Relaxed structures: I4/mmm Ba2HfS4(110) on R-3 Ba2BiSbO6(01-12)

2 cells of Ba2HfS4(110) on 3 of Ba2BiSbO6(01-12), with [1-1-1] along [2-201]; the film is strained by +4.9% and −4.7% in the plane and +0.5% along its normal. The learned potential PET-MAD placed the film on the substrate, for up to three pairs of terminations. DFT then relaxed up to 6 Å on each side of the interface, with the rest of the substrate held and the rest of the film rigid, and the same atoms of each slab alone.

The interface (58 Ba, 15 Bi, 14 Hf, 90 O, 56 S and 15 Sb atoms), relaxed in r2SCAN+rVV10:
248
Lattice="6.0145 6.0659 0 -12.0289 6.0659 0 0 0 60.48" pbc="T T F"
O -2.992 2.835 7.449
O -9.007 8.901 7.449
O -2.992 8.901 7.449
Ba -0.361 2.922 7.63
Ba -6.375 8.988 7.63
Ba -0.361 8.988 7.63
Sb -3.218 3.008 9.342
Sb 2.796 3.008 9.342
O -4.745 4.339 9.263
O 1.27 4.339 9.263
Sb -3.218 9.074 9.342
O -4.745 10.405 9.263
O -7.732 4.401 9.403
O -1.718 4.401 9.403
O 4.297 4.401 9.403
Bi -6.215 6.025 9.356
Bi -0.201 6.025 9.356
Bi 5.813 6.025 9.356
O 1.352 1.627 9.599
O -4.662 7.693 9.599
O 1.352 7.693 9.599
O -1.719 1.657 9.706
O -7.733 7.723 9.706
O -1.719 7.723 9.706
O -3.271 3.295 11.33
O 2.744 3.295 11.33
O -3.271 9.361 11.33
Ba -9.232 6.058 11.369
Ba -3.217 6.058 11.369
Ba 2.797 6.058 11.369
Ba -0.191 3.034 11.468
O -6.142 5.795 11.498
O -0.128 5.795 11.498
Ba -6.206 9.1 11.468
Ba -0.191 9.1 11.468
O -6.142 11.861 11.498
O 1.102 1.538 13.333
O -4.912 7.604 13.333
O 1.102 7.604 13.333
O -1.702 1.25 13.362
O -7.717 7.316 13.362
O -1.702 7.316 13.362
Bi -3.162 3.033 13.55
Bi 2.852 3.033 13.55
Sb -6.17 6.066 13.55
Sb -0.155 6.066 13.55
Sb 5.859 6.066 13.55
Bi -3.162 9.099 13.55
O -4.622 4.816 13.739
O 1.392 4.816 13.739
O -4.622 10.882 13.739
O -7.427 4.528 13.768
O -1.412 4.528 13.768
O -7.427 10.594 13.768
O -0.152 0.288 15.528
O -6.166 6.354 15.528
O -0.152 6.354 15.528
Ba -0.138 3.033 15.692
Ba -9.142 6.066 15.679
Ba -3.127 6.066 15.679
Ba 2.887 6.066 15.679
Ba -6.153 9.099 15.692
Ba -0.139 9.099 15.692
O -3.114 2.745 15.844
O -9.129 8.811 15.844
O -3.114 8.811 15.844
O -4.658 4.283 17.633
O 1.356 4.283 17.633
O -7.868 4.571 17.604
O -1.854 4.571 17.604
O 4.161 4.571 17.604
O -4.658 10.349 17.633
Sb -3.111 3.033 17.821
Sb 2.904 3.033 17.821
Bi -6.118 6.066 17.821
Bi -0.103 6.066 17.821
Bi 5.911 6.066 17.821
Sb -3.111 9.099 17.821
O -1.563 1.783 18.009
O -10.382 7.561 18.038
O -4.368 7.561 18.038
O 1.647 7.561 18.038
O -7.578 7.849 18.009
O -1.563 7.849 18.009
O -3.107 3.321 19.798
O 2.907 3.321 19.798
O -3.107 9.387 19.798
Ba -0.068 3.033 19.95
Ba -9.108 6.066 19.963
Ba -3.094 6.066 19.963
Ba 2.92 6.066 19.963
Ba -6.083 9.099 19.95
Ba -0.068 9.099 19.95
O -6.07 5.778 20.115
O -0.055 5.778 20.115
O -6.07 11.844 20.115
O -1.599 1.25 21.904
O 1.205 1.538 21.875
O -7.614 7.316 21.904
O -1.599 7.316 21.904
O -4.809 7.604 21.875
O 1.205 7.604 21.875
Bi -3.059 3.033 22.092
Bi 2.955 3.033 22.092
Sb -6.066 6.066 22.092
Sb -0.052 6.066 22.092
Sb 5.963 6.066 22.092
Bi -3.059 9.099 22.092
O -7.323 4.528 22.309
O -1.309 4.528 22.309
O -4.519 4.816 22.28
O 1.496 4.816 22.28
O -7.323 10.594 22.309
O -4.519 10.882 22.28
O -0.087 0.215 24.103
Ba 0.001 3.017 24.147
O -6.051 6.317 24.144
O -0.02 6.332 24.145
Ba -6.042 3.046 24.157
Ba -6.037 9.128 24.192
O -3.149 2.699 24.331
Ba 3.013 5.998 24.295
Ba -9.03 6.066 24.274
Ba -3.026 6.126 24.265
O -8.944 8.9 24.32
O -3.06 8.947 24.3
O -7.588 4.438 26.015
O -1.621 4.439 26.001
O 1.497 4.38 25.991
O 1.498 1.628 26.117
O -4.474 4.366 26.099
O -4.517 7.78 26.21
O -1.498 7.78 26.189
O -7.625 10.424 26.226
O -4.502 10.469 26.152
Bi 0.015 0.028 26.311
Sb -3.02 3.043 26.275
Sb 2.936 3.011 26.33
Bi -6.022 6.136 26.298
Bi -0.062 6.134 26.328
Sb -3.011 9.123 26.303
O -1.556 1.745 26.355
O -7.575 7.725 26.405
O 1.583 7.759 26.649
Ba -0.028 3.178 27.947
Ba -6.009 3.241 28.021
Ba -6.1 9.109 28.052
O -2.845 9.178 28.231
O 2.656 3.041 28.27
O -2.82 3.345 28.461
S -4.3 6.237 29.086
S -0.169 0.284 29.252
S -0.573 5.727 29.719
Hf -2.875 4.524 30.009
Ba 2.928 6.721 30.517
Ba -2.197 8.318 30.526
Ba 1.887 2.324 30.714
S -8.982 5.484 30.893
S -4.915 3.234 31.044
Hf -5.364 10.942 30.973
S -7.558 9.751 31.055
Ba -6.132 6.21 31.435
S -1.311 2.994 31.822
S -4.68 8.872 32.141
S -3.038 5.904 32.513
S -11.774 6.11 32.846
Hf -0.898 1.859 33.977
S 2.824 6.761 33.966
Hf -3.785 7.707 34.07
S 1.481 2.921 34.201
Ba -0.274 5.684 34.193
S -1.534 8.843 34.164
Ba -4.494 3.724 34.277
Ba -7.483 9.886 34.318
Ba -9.178 5.623 34.444
S -6.235 6.649 34.445
S -0.107 0.194 35.881
S -1.608 3.23 35.88
S -3.114 6.26 35.881
S -4.615 9.296 35.88
Ba 1.282 2.62 37.629
S -4.747 3.701 37.632
Hf -2.361 4.742 37.632
S -8.996 5.789 37.634
S 0.025 5.789 37.634
Ba -6.002 6.865 37.63
Ba 3.02 6.865 37.63
Ba -1.725 8.686 37.629
S -7.754 9.767 37.632
Hf -5.368 10.808 37.632
S -0.105 0.197 39.379
S -1.61 3.227 39.38
S -3.112 6.263 39.379
S -4.617 9.292 39.38
Hf -0.857 1.71 41.131
S 1.529 2.756 41.133
Ba -4.498 3.832 41.129
Ba -9.243 5.653 41.128
Ba -0.222 5.653 41.128
S -6.251 6.734 41.131
S 2.771 6.734 41.131
Hf -3.864 7.776 41.131
S -1.478 8.822 41.133
Ba -7.506 9.898 41.129
S -0.107 0.194 42.879
S -1.608 3.23 42.878
S -3.114 6.26 42.879
S -4.615 9.296 42.878
Ba 1.282 2.62 44.627
S -4.747 3.701 44.63
Hf -2.361 4.742 44.63
S -8.996 5.789 44.632
S 0.025 5.789 44.632
Ba -6.002 6.865 44.628
Ba 3.02 6.865 44.628
Ba -1.725 8.686 44.627
S -7.754 9.767 44.63
Hf -5.368 10.808 44.63
S -0.105 0.197 46.377
S -1.61 3.227 46.378
S -3.112 6.263 46.377
S -4.617 9.292 46.378
Ba -4.467 3.761 48.01
Ba -9.206 5.601 48.032
Ba -0.185 5.601 48.032
Ba -7.475 9.827 48.01
S 1.537 2.793 48.072
S -6.225 6.692 48.109
S 2.796 6.692 48.109
S -1.471 8.859 48.072
Hf -0.866 1.736 48.181
Hf -3.873 7.802 48.181
S -2.905 6.003 49.568
S -5.912 12.069 49.568
S -1.429 2.976 50.167
S -4.436 9.042 50.167
Ba 1.463 2.503 51.359
S -4.564 3.531 51.449
Ba -6.035 6.662 51.368
Ba 2.986 6.662 51.368
Ba -1.544 8.569 51.359
S -7.571 9.597 51.449
Hf -2.461 4.911 51.62
S -9.034 5.596 51.597
S -0.013 5.596 51.597
Hf -5.468 10.977 51.62
S -0.306 0.518 53.047
S -3.313 6.584 53.047

The strained slab of I4/mmm Ba2HfS4(110) alone (28 Ba, 14 Hf and 56 S atoms), relaxed in r2SCAN+rVV10:
98
Lattice="6.0145 6.0659 0 -12.0289 6.0659 0 0 0 38.4" pbc="T T F"
S -0.282 0.551 7.276
S -3.289 6.616 7.276
Hf -2.452 4.943 8.705
Hf -5.459 11.009 8.705
S -9.012 5.618 8.769
S 0.01 5.619 8.77
S -4.553 3.551 8.886
S -7.56 9.618 8.887
Ba 1.457 2.535 8.966
Ba -6.013 6.693 8.954
Ba 3.008 6.694 8.954
Ba -1.55 8.601 8.966
S -1.434 3.001 10.18
S -4.441 9.067 10.18
S -11.941 6.045 10.738
S -2.92 6.045 10.738
Hf -0.856 1.76 12.159
S -6.206 6.701 12.233
S 2.816 6.701 12.232
Hf -3.863 7.826 12.159
S 1.55 2.804 12.262
Ba -4.454 3.787 12.307
Ba -9.203 5.631 12.271
Ba -0.181 5.631 12.27
S -1.458 8.87 12.262
Ba -7.461 9.853 12.306
S -1.594 3.252 13.95
S -4.601 9.318 13.95
S -0.093 0.215 13.951
S -3.1 6.281 13.951
Ba 1.296 2.642 15.699
S -4.733 3.723 15.701
Hf -2.347 4.764 15.701
S -8.982 5.811 15.704
S 0.039 5.811 15.704
Ba -5.988 6.887 15.7
Ba 3.034 6.887 15.7
Ba -1.711 8.708 15.699
S -7.74 9.789 15.701
Hf -5.354 10.83 15.701
S -0.091 0.219 17.448
S -1.596 3.248 17.45
S -3.098 6.285 17.448
S -4.604 9.314 17.45
Hf -0.843 1.731 19.2
S 1.543 2.778 19.203
Ba -4.485 3.854 19.199
Ba -9.229 5.675 19.198
Ba -0.208 5.675 19.198
S -6.237 6.756 19.2
S 2.785 6.756 19.2
Hf -3.85 7.797 19.2
S -1.464 8.844 19.203
Ba -7.492 9.92 19.199
S -0.093 0.215 20.948
S -1.594 3.252 20.947
S -3.1 6.281 20.948
S -4.601 9.318 20.947
Ba 1.296 2.642 22.697
S -4.733 3.723 22.699
Hf -2.347 4.764 22.699
S -8.982 5.811 22.701
S 0.039 5.811 22.701
Ba -5.988 6.887 22.698
Ba 3.034 6.887 22.698
Ba -1.711 8.708 22.697
S -7.74 9.789 22.699
Hf -5.354 10.83 22.699
S -0.091 0.219 24.446
S -1.596 3.248 24.447
S -3.098 6.285 24.446
S -4.604 9.314 24.447
S 1.551 2.815 26.142
Ba -4.454 3.783 26.079
Ba -9.192 5.623 26.101
Ba -0.171 5.623 26.101
S -1.457 8.881 26.142
Ba -7.461 9.849 26.079
S -6.212 6.714 26.179
S 2.81 6.714 26.179
Hf -0.852 1.758 26.251
Hf -3.859 7.824 26.251
S -11.912 6.025 27.638
S -2.891 6.025 27.638
S -1.415 2.998 28.237
S -4.422 9.064 28.237
Ba 1.477 2.525 29.429
Ba -6.021 6.684 29.438
Ba 3 6.684 29.438
Ba -1.53 8.591 29.429
S -4.55 3.553 29.518
S -7.557 9.618 29.518
Hf -2.447 4.933 29.689
S -9.021 5.617 29.666
S 0.001 5.617 29.666
Hf -5.454 10.999 29.689
S -0.292 0.54 31.117
S -3.299 6.606 31.117

The interface (58 Ba, 15 Bi, 14 Hf, 90 O, 56 S and 15 Sb atoms), relaxed in r2SCAN+rVV10:
248
Lattice="6.0145 6.0659 0 -12.0289 6.0659 0 0 0 60.48" pbc="T T F"
O -3.176 2.668 7.164
O -9.19 8.734 7.164
O -3.176 8.734 7.164
Ba -9.198 6.199 7.339
Ba -3.183 6.199 7.339
Ba 2.831 6.199 7.339
Sb -3.184 3.022 9.045
Sb 2.83 3.022 9.045
O -7.853 4.534 9.024
O -4.565 4.496 9.02
O -1.839 4.534 9.024
O 1.449 4.496 9.02
O 4.176 4.534 9.024
Sb -3.184 9.088 9.045
O -4.565 10.562 9.02
Bi -6.193 6.042 9.065
Bi -0.179 6.042 9.065
Bi 5.836 6.042 9.065
O -1.808 1.537 9.371
O 1.477 1.519 9.372
O -7.823 7.603 9.371
O -4.538 7.585 9.372
O -1.808 7.603 9.371
O 1.477 7.585 9.372
O -3.172 3.269 11.039
O 2.843 3.269 11.039
O -3.172 9.335 11.039
Ba -0.185 3.008 11.055
Ba -6.199 9.074 11.055
Ba -0.185 9.074 11.055
O -6.177 5.77 11.205
O -0.162 5.77 11.205
Ba -9.215 6.026 11.186
Ba -3.2 6.026 11.186
Ba 2.814 6.026 11.186
O -6.177 11.836 11.205
O 1.102 1.538 13.041
O -4.912 7.604 13.041
O 1.102 7.604 13.041
O -1.702 1.25 13.07
O -7.717 7.316 13.07
O -1.702 7.316 13.07
Bi -3.162 3.033 13.259
Bi 2.852 3.033 13.259
Sb -6.17 6.066 13.259
Sb -0.155 6.066 13.259
Sb 5.859 6.066 13.259
Bi -3.162 9.099 13.259
O -4.622 4.816 13.447
O 1.392 4.816 13.447
O -4.622 10.882 13.447
O -7.427 4.528 13.476
O -1.412 4.528 13.476
O -7.427 10.594 13.476
O -0.152 0.288 15.236
O -6.166 6.354 15.236
O -0.152 6.354 15.236
Ba -0.138 3.033 15.4
Ba -9.142 6.066 15.387
Ba -3.127 6.066 15.387
Ba 2.887 6.066 15.387
Ba -6.153 9.099 15.4
Ba -0.139 9.099 15.4
O -3.114 2.745 15.552
O -9.129 8.811 15.552
O -3.114 8.811 15.552
O -4.658 4.283 17.341
O 1.356 4.283 17.341
O -7.868 4.571 17.312
O -1.854 4.571 17.312
O 4.161 4.571 17.312
O -4.658 10.349 17.341
Sb -3.111 3.033 17.529
Sb 2.904 3.033 17.529
Bi -6.118 6.066 17.529
Bi -0.103 6.066 17.529
Bi 5.911 6.066 17.529
Sb -3.111 9.099 17.529
O -1.563 1.783 17.717
O -10.382 7.561 17.746
O -4.368 7.561 17.746
O 1.647 7.561 17.746
O -7.578 7.849 17.717
O -1.563 7.849 17.717
O -3.107 3.321 19.506
O 2.907 3.321 19.506
O -3.107 9.387 19.506
Ba -0.068 3.033 19.658
Ba -9.108 6.066 19.671
Ba -3.094 6.066 19.671
Ba 2.92 6.066 19.671
Ba -6.083 9.099 19.658
Ba -0.068 9.099 19.658
O -6.07 5.778 19.823
O -0.055 5.778 19.823
O -6.07 11.844 19.823
O -1.599 1.25 21.612
O 1.205 1.538 21.583
O -7.614 7.316 21.612
O -1.599 7.316 21.612
O -4.809 7.604 21.583
O 1.205 7.604 21.583
Bi -3.059 3.033 21.8
Bi 2.955 3.033 21.8
Sb -6.066 6.066 21.8
Sb -0.052 6.066 21.8
Sb 5.963 6.066 21.8
Bi -3.059 9.099 21.8
O -7.323 4.528 22.017
O -1.309 4.528 22.017
O -4.519 4.816 21.988
O 1.496 4.816 21.988
O -7.323 10.594 22.017
O -4.519 10.882 21.988
Ba -3.051 6.137 23.828
O -6.035 6.342 23.842
O -0.109 0.192 23.885
Ba -9.04 6.096 23.871
Ba 2.995 6.09 23.876
O 0.041 6.367 23.868
O -3.116 2.832 24.036
Ba -0.009 3.005 23.951
Ba -5.949 3.07 24.031
O -9.049 8.899 24.01
O -3.16 8.97 23.985
Ba -6.075 9.168 24.047
O -1.586 4.549 25.474
O 1.538 4.442 25.747
O -7.651 4.518 25.672
O -4.273 4.68 25.779
O -1.7 7.628 25.847
O -4.374 10.65 25.828
O 4.246 4.47 25.851
O -10.445 7.54 25.874
Sb -3.027 9.168 25.938
O -1.672 1.635 26.026
Sb 2.921 2.965 26.018
Sb -2.98 3.171 26.05
Bi -0.15 6.048 25.96
Bi -6.009 6.098 25.982
O -7.721 7.595 26.034
O -4.447 7.729 26.013
Bi -0.045 0.067 26.065
O 1.588 7.882 26.211
Ba 2.763 6.001 27.534
Ba -8.892 5.86 27.791
Ba -3.146 6.577 27.865
O -2.897 9.25 27.874
O 2.722 2.929 27.968
O -2.619 3.637 27.951
S -5.534 5.094 29.171
S 4.68 5.081 29.637
Ba -1.984 4.169 30.211
S 1.09 5.903 30.317
Ba 2.484 2.893 30.367
Ba -0.663 8.819 30.897
S -8.32 5.75 31.066
Hf -5.837 6.483 31.071
Hf 3.465 6.513 31.123
S -3.607 7.61 31.085
S -0.434 1.78 31.429
Ba -5.02 10.645 31.419
S -3.769 2.437 32.156
S -6.92 8.415 32.25
S -5.405 5.186 32.974
S 3.549 5.224 33.058
Hf -4.313 3.394 34.342
S -0.672 8.338 34.415
Hf -7.461 9.407 34.398
S -5.041 10.506 34.543
Ba -0.689 1.342 34.619
S -2.025 4.467 34.588
Ba -8.077 5.535 34.578
Ba -3.674 7.341 34.553
S -9.732 8.343 34.634
Ba 0.9 5.503 34.669
S -3.622 1.868 36.167
S -5.123 4.905 36.169
S 3.899 4.905 36.169
S -6.629 7.934 36.167
S -0.483 1.397 37.919
Ba -2.235 4.299 37.918
S -8.262 5.375 37.922
S 0.759 5.375 37.922
Hf -5.876 6.422 37.919
Hf 3.145 6.422 37.919
S -3.49 7.463 37.919
Ba -9.519 8.544 37.916
Ba -0.497 8.544 37.916
Ba -5.242 10.365 37.918
S -3.619 1.872 39.667
S -5.125 4.901 39.666
S 3.897 4.901 39.666
S -6.627 7.938 39.667
Ba -0.731 1.266 41.416
S 2.263 2.342 41.42
Hf -4.373 3.389 41.418
S -1.986 4.43 41.418
Ba -8.015 5.511 41.415
Ba 1.006 5.511 41.415
Ba -3.738 7.332 41.416
S -0.744 8.408 41.42
Hf -7.38 9.455 41.418
S -4.994 10.496 41.418
S -3.622 1.868 43.165
S -5.123 4.905 43.166
S 3.899 4.905 43.166
S -6.629 7.934 43.165
S -0.483 1.397 44.917
Ba -2.235 4.299 44.915
S -8.262 5.375 44.919
S 0.759 5.375 44.919
Hf -5.876 6.422 44.917
Hf 3.145 6.422 44.917
S -3.49 7.463 44.917
Ba -9.519 8.544 44.914
Ba -0.497 8.544 44.914
Ba -5.242 10.365 44.915
S -3.619 1.872 46.665
S -5.125 4.901 46.664
S 3.897 4.901 46.664
S -6.627 7.938 46.665
Ba -0.762 1.337 48.297
Ba -8.052 5.563 48.319
Ba 0.969 5.563 48.319
Ba -3.77 7.403 48.297
S 2.255 2.305 48.36
S -2.011 4.472 48.396
S -0.752 8.371 48.36
S -5.019 10.538 48.396
Hf -4.364 3.362 48.469
Hf -7.371 9.428 48.469
S -5.332 5.161 49.855
S 3.689 5.161 49.855
S -3.801 2.122 50.455
S -6.808 8.188 50.455
Ba 2.329 2.595 51.647
Ba -0.678 8.661 51.647
S -0.666 1.567 51.736
Ba -2.202 4.502 51.656
S -3.673 7.633 51.736
Ba -5.209 10.568 51.656
S -8.224 5.569 51.884
S 0.798 5.569 51.884
Hf -5.776 6.253 51.907
Hf 3.246 6.253 51.907
S -4.924 4.58 53.335
S 4.098 4.58 53.335
